Relaxed structures: RaO

The outermost plane of Ra on both faces of a (11-20) film of RaO was replaced by Sr or Ba. The film has 24 atoms in its cell. They relaxed, at the in-plane lattice that an earlier step gave it.

A (11-20) film of RaO, about 12 Å thick, relaxed in PBEsol:
24
Lattice="6.7247 0 0 0 6.7147 0 0 0 22.692" pbc="T T F"
Ra 5.044 1.531 6.356
Ra 1.681 5.183 6.356
O 0 3.357 7.151
O 3.362 3.357 7.151
O 0 0 7.73
O 3.362 0 7.73
Ra 1.681 1.93 8.519
Ra 5.044 4.785 8.519
Ra 5.044 1.386 10.252
Ra 1.681 5.329 10.252
O 0 3.357 10.955
O 3.362 3.357 10.955
O 0 0 11.737
O 3.362 0 11.737
Ra 1.681 1.972 12.439
Ra 5.044 4.743 12.439
Ra 5.044 1.428 14.173
Ra 1.681 5.287 14.173
O 0 3.357 14.962
O 3.362 3.357 14.962
O 0 0 15.541
O 3.362 0 15.541
Ra 1.681 1.826 16.336
Ra 5.044 4.889 16.336

A (11-20) film of RaO, about 12 Å thick, relaxed in r2SCAN:
24
Lattice="6.7247 0 0 0 6.7147 0 0 0 22.692" pbc="T T F"
Ra 5.044 1.512 6.237
Ra 1.681 5.203 6.237
O 0 3.357 7.004
O 3.362 3.357 7.004
O 0 0 7.688
O 3.362 0 7.688
Ra 1.681 1.953 8.439
Ra 5.044 4.762 8.439
Ra 5.044 1.362 10.24
Ra 1.681 5.353 10.24
O 0 3.357 10.894
O 3.362 3.357 10.894
O 0 0 11.798
O 3.362 0 11.798
Ra 1.681 1.995 12.452
Ra 5.044 4.719 12.452
Ra 5.044 1.404 14.253
Ra 1.681 5.311 14.253
O 0 3.357 15.004
O 3.362 3.357 15.004
O 0 0 15.688
O 3.362 0 15.688
Ra 1.681 1.845 16.455
Ra 5.044 4.869 16.455

A (11-20) film of RaO, about 12 Å thick, with Sr for the outermost Ra, relaxed in PBEsol:
24
Lattice="6.7247 0 0 0 6.7147 0 0 0 22.9786" pbc="T T F"
Sr 5.044 1.679 6.648
Sr 1.681 5.035 6.648
O 0 0 7.358
O 3.362 0 7.358
O 0 3.357 7.353
O 3.362 3.357 7.353
Ra 1.681 1.679 8.421
Ra 5.044 5.036 8.421
Ra 5.044 1.677 10.39
Ra 1.681 5.038 10.39
O 0 0 11.491
O 3.362 0 11.491
O 0 3.357 11.488
O 3.362 3.357 11.488
Ra 1.681 1.68 12.588
Ra 5.044 5.034 12.588
Ra 5.044 1.678 14.557
Ra 1.681 5.036 14.557
O 0 0 15.626
O 3.362 0 15.626
O 0 3.357 15.621
O 3.362 3.357 15.621
Sr 1.681 1.678 16.331
Sr 5.044 5.037 16.331

A (11-20) film of RaO, about 12 Å thick, with Sr for the outermost Ra, relaxed in r2SCAN:
24
Lattice="6.7247 0 0 0 6.7147 0 0 0 22.9786" pbc="T T F"
Sr 5.044 1.681 6.555
Sr 1.681 5.034 6.555
O 0 0 7.275
O 3.362 0 7.275
O 0 3.357 7.294
O 3.362 3.357 7.294
Ra 1.681 1.673 8.374
Ra 5.044 5.042 8.374
Ra 5.044 1.688 10.365
Ra 1.681 5.027 10.365
O 0 0 11.478
O 3.362 0 11.478
O 0 3.357 11.5
O 3.362 3.357 11.5
Ra 1.681 1.67 12.613
Ra 5.044 5.045 12.613
Ra 5.044 1.685 14.605
Ra 1.681 5.03 14.605
O 0 0 15.684
O 3.362 0 15.684
O 0 3.357 15.704
O 3.362 3.357 15.704
Sr 1.681 1.677 16.424
Sr 5.044 5.038 16.424

A (11-20) film of RaO, about 12 Å thick, with Ba for the outermost Ra, relaxed in PBEsol:
24
Lattice="6.7247 0 0 0 6.7147 0 0 0 22.9786" pbc="T T F"
Ba 5.044 1.557 6.604
Ba 1.681 5.158 6.604
O 0 3.357 7.291
O 3.362 3.357 7.291
O 0 0 7.827
O 3.362 0 7.827
Ra 1.681 1.915 8.633
Ra 5.044 4.8 8.633
Ra 5.044 1.394 10.401
Ra 1.681 5.321 10.401
O 0 3.357 11.108
O 3.362 3.357 11.108
O 0 0 11.87
O 3.362 0 11.87
Ra 1.681 1.964 12.578
Ra 5.044 4.751 12.578
Ra 5.044 1.443 14.346
Ra 1.681 5.272 14.346
O 0 3.357 15.151
O 3.362 3.357 15.151
O 0 0 15.688
O 3.362 0 15.688
Ba 1.681 1.801 16.374
Ba 5.044 4.914 16.374

A (11-20) film of RaO, about 12 Å thick, with Ba for the outermost Ra, relaxed in r2SCAN:
24
Lattice="6.7247 0 0 0 6.7147 0 0 0 22.9786" pbc="T T F"
Ba 5.044 1.553 6.48
Ba 1.681 5.161 6.48
O 0 3.357 7.18
O 3.362 3.357 7.18
O 0 0 7.745
O 3.362 0 7.745
Ra 1.681 1.912 8.554
Ra 5.044 4.803 8.554
Ra 5.044 1.402 10.38
Ra 1.681 5.313 10.38
O 0 3.357 11.092
O 3.362 3.357 11.092
O 0 0 11.887
O 3.362 0 11.887
Ra 1.681 1.956 12.599
Ra 5.044 4.759 12.599
Ra 5.044 1.446 14.424
Ra 1.681 5.269 14.424
O 0 3.357 15.234
O 3.362 3.357 15.234
O 0 0 15.799
O 3.362 0 15.799
Ba 1.681 1.804 16.499
Ba 5.044 4.911 16.499
